Relaxed structures: P21/c Ba2TiO4(010) on P63mc ZnO(10-10)

1 cell of Ba2TiO4(010) on 4 of ZnO(10-10), with [100] along [1-21-3]; the film is strained by +4.8% and +0.4% in the plane and −1.3% along its normal. The learned potential PET-MAD placed the film on the substrate, for up to three pairs of terminations. DFT then relaxed up to 6 Å on each side of the interface, with the rest of the substrate held and the rest of the film rigid, and the same atoms of each slab alone.

The interface (20 Ba, 104 O, 10 Ti and 64 Zn atoms), relaxed in r2SCAN+rVV10:
198
Lattice="3.232 5.2019 0 -9.6961 5.2019 0 0 0 53.76" pbc="T T F"
O -4.851 3.217 6.656
O -1.619 3.217 6.656
O 1.613 3.217 6.656
O -4.851 8.418 6.656
Zn -8.087 5.027 6.98
Zn -4.855 5.027 6.98
Zn -1.623 5.027 6.98
Zn 1.609 5.027 6.98
Zn -3.235 2.608 7.458
Zn -0.003 2.608 7.458
Zn -6.467 7.81 7.458
Zn -3.235 7.809 7.458
O -0.007 0.644 7.585
O -6.471 5.846 7.585
O -3.239 5.846 7.585
O -0.007 5.846 7.585
O -3.233 3.235 9.414
O -0.001 3.235 9.414
O -6.465 8.436 9.414
O -3.233 8.436 9.414
Zn -6.466 5.194 9.487
Zn -3.233 5.194 9.487
Zn -0.001 5.194 9.487
Zn -6.466 10.396 9.487
Zn -4.849 2.624 10.332
Zn -1.617 2.625 10.332
Zn 1.615 2.624 10.332
Zn -4.849 7.826 10.332
O -8.081 5.846 10.364
O -4.849 5.846 10.364
O -1.617 5.846 10.364
O 1.615 5.846 10.364
O -4.848 3.228 12.217
O -1.616 3.228 12.217
O 1.616 3.228 12.217
Zn -8.08 5.204 12.217
Zn -4.848 5.204 12.217
Zn -1.616 5.204 12.217
Zn 1.616 5.204 12.217
O -4.848 8.43 12.217
O 0 0.627 13.15
Zn -3.232 2.603 13.15
Zn 0 2.603 13.15
O -6.464 5.829 13.15
O -3.232 5.829 13.15
O 0 5.829 13.15
Zn -6.464 7.805 13.15
Zn -3.232 7.805 13.15
Zn 0 0.002 15.017
O -3.232 3.228 15.017
O 0 3.228 15.017
Zn -6.464 5.204 15.017
Zn -3.232 5.204 15.017
Zn 0 5.204 15.017
O -6.464 8.43 15.017
O -3.232 8.43 15.017
Zn -4.848 2.603 15.95
Zn -1.616 2.603 15.95
Zn 1.616 2.603 15.95
O -8.08 5.829 15.95
O -4.848 5.829 15.95
O -1.616 5.829 15.95
O 1.616 5.829 15.95
Zn -4.848 7.805 15.95
O -4.848 3.228 17.816
O -1.616 3.228 17.816
O 1.616 3.228 17.816
Zn -8.08 5.204 17.816
Zn -4.848 5.204 17.816
Zn -1.616 5.204 17.816
Zn 1.616 5.204 17.816
O -4.848 8.43 17.816
O 0 0.627 18.749
Zn -3.232 2.603 18.749
Zn 0 2.603 18.749
O -6.464 5.829 18.749
O -3.232 5.829 18.749
O 0 5.829 18.749
Zn -6.464 7.805 18.749
Zn -3.232 7.805 18.749
Zn 0 0.002 20.615
O -3.232 3.228 20.615
O 0 3.228 20.615
Zn -6.464 5.204 20.615
Zn -3.232 5.204 20.615
Zn 0 5.204 20.615
O -6.464 8.43 20.615
O -3.232 8.43 20.615
Zn -4.848 2.603 21.548
Zn -1.616 2.603 21.548
Zn 1.616 2.603 21.548
O -8.08 5.829 21.548
O -4.848 5.829 21.548
O -1.616 5.829 21.548
O 1.616 5.829 21.548
Zn -4.848 7.805 21.548
O -4.805 3.228 23.418
O -1.694 3.241 23.401
O 1.607 3.232 23.407
Zn -8.053 5.194 23.402
Zn -4.833 5.194 23.399
Zn -1.603 5.212 23.43
Zn 1.577 5.217 23.42
O -4.797 8.419 23.424
O 0.012 0.626 24.258
Zn -0.065 2.597 24.251
O -6.442 5.826 24.343
O -3.245 5.831 24.346
Zn -6.457 7.794 24.257
Zn -3.155 7.795 24.334
O -0.008 5.835 24.37
Zn -3.238 2.592 24.458
Zn 0.016 0.047 26.13
O -0.139 3.267 26.072
Zn -3.26 5.136 26.18
Zn -6.431 5.198 26.22
O -6.406 8.442 26.153
O -3.088 8.439 26.233
Zn 0.014 5.24 26.318
O -3.317 3.172 26.369
Zn -4.737 7.715 26.736
Zn 1.509 2.624 26.761
O -1.679 5.669 27.139
O -8.071 5.875 27.081
O 1.688 5.866 27.066
Zn -1.616 2.6 27.219
O -4.837 5.875 27.201
Zn -1.615 7.598 27.376
O 1.472 3.405 28.545
O -1.427 2.891 29.185
Ba -6.605 6.689 29.16
O -1.83 7.626 29.309
Ba -2.995 5.033 29.467
Ba 2.827 5.37 29.47
Ti 0.236 3.371 29.857
O -4.739 8.375 29.915
O -5.525 4.963 30.467
Ti -2.974 8.496 30.452
O 0.906 2.014 30.818
O 0.489 4.876 30.793
O -2.909 4.588 32.031
Ba -3.271 1.877 32.109
O -2.729 7.759 32.081
Ba -5.287 6.616 32.442
Ba 0.706 3.267 33.295
O -0.696 0.959 33.62
O -6.325 8.536 33.634
Ti -2.637 4.963 33.764
O -7.335 5.436 34.016
O -0.924 5.494 34.081
Ti -9.127 4.994 34.263
O -3.864 6.175 34.536
O -3.029 3.379 34.558
Ba -5.789 3.28 34.742
O 0.846 3.316 35.806
Ba 0.976 6.291 35.872
Ba -6.372 7.097 35.946
O -6.248 10.075 36.014
Ba -2.834 4.906 37.077
O -5.592 4.806 37.257
O -1.527 7.215 37.284
Ti 0.5 3.187 37.558
O -4.469 7.889 37.734
O -1.234 2.681 37.869
Ti -2.732 8.392 38.041
O 0.868 4.804 38.341
O -7.988 7.212 38.31
Ba -6.071 10.107 38.52
Ba -3.14 1.893 39.649
O -3.015 4.872 39.581
Ba -5.487 6.29 39.722
O -5.617 3.315 39.792
Ba 0.674 3.278 40.856
O -6.261 8.578 41.039
O -0.633 0.971 41.061
Ti -2.662 4.997 41.333
O -7.39 5.496 41.514
O -0.924 5.494 41.637
Ti -9.127 4.994 41.819
O -3.008 3.377 42.096
O -3.871 6.133 42.124
Ba -5.819 3.259 42.268
O 0.732 3.396 43.418
Ba 0.975 6.343 43.368
Ba -6.502 7.057 43.637
O -6.226 10.053 43.575
O -5.72 4.709 44.521
Ba -3.153 5.119 44.67
O -1.458 7.148 44.802
Ti 0.406 3.35 45.186
O -4.306 7.785 45.427
O -1.43 3.158 45.51
Ti -5.825 3.215 45.568
O 1.094 4.937 45.842
O -8.276 7.171 45.759
Ba -5.853 9.958 45.986
Ba -3.058 1.879 46.929
O -4.949 3.463 47.095

The strained slab of P21/c Ba2TiO4(010) alone (20 Ba, 40 O and 10 Ti atoms), relaxed in r2SCAN+rVV10:
70
Lattice="3.232 5.2019 0 -9.6961 5.2019 0 0 0 32" pbc="T T F"
O 1.551 3.463 6.694
Ba -6.26 7.068 6.865
Ba -2.581 4.747 7.832
O -5.331 4.937 7.96
O -1.784 7.172 8.057
Ti 0.674 3.218 8.227
O -4.639 8.352 8.289
O -1.028 2.567 8.363
Ti -6.036 3.352 8.614
O -7.887 7.168 9.004
Ba -6.362 10.335 9.138
O 0.768 4.711 9.279
Ba -3.245 1.858 10.189
O -2.947 4.831 10.233
O -5.726 3.408 10.383
Ba -5.434 6.357 10.428
Ba 0.704 3.245 11.534
O -0.625 0.924 11.668
O -6.178 8.585 11.698
Ti -2.622 4.993 11.989
O -7.374 5.578 12.198
O -0.892 5.503 12.281
Ti -9.095 5.004 12.463
O -3.832 6.184 12.736
O -2.997 3.388 12.758
Ba -5.757 3.289 12.942
O 0.878 3.325 14.006
Ba 1.008 6.3 14.072
Ba -6.34 7.106 14.146
O -6.217 10.085 14.214
Ba -2.802 4.915 15.277
O -5.56 4.815 15.457
O -1.495 7.224 15.485
Ti 0.532 3.196 15.758
O -4.437 7.898 15.934
O -1.202 2.69 16.069
Ti -5.932 3.2 16.241
O 0.9 4.813 16.541
O -7.957 7.222 16.51
Ba -6.039 10.116 16.72
Ba -3.108 1.903 17.849
O -2.983 4.881 17.782
Ba -5.455 6.299 17.922
O -5.585 3.324 17.993
Ba 0.706 3.288 19.056
O -6.229 8.587 19.239
O -0.601 0.98 19.261
Ti -2.63 5.006 19.533
O -7.358 5.506 19.714
O -0.892 5.503 19.837
Ti -9.095 5.004 20.019
O -2.976 3.387 20.296
O -3.839 6.142 20.324
Ba -5.787 3.268 20.468
O 0.764 3.405 21.618
Ba 1.006 6.352 21.568
Ba -6.47 7.066 21.837
O -6.194 10.062 21.775
O -5.688 4.718 22.721
Ba -3.121 5.128 22.87
O -1.426 7.157 23.002
Ti 0.438 3.359 23.386
O -4.274 7.794 23.628
O -1.398 3.167 23.71
Ti -5.793 3.224 23.768
O 1.126 4.947 24.042
O -8.244 7.181 23.959
Ba -5.821 9.967 24.187
Ba -3.026 1.889 25.129
O -4.917 3.472 25.296
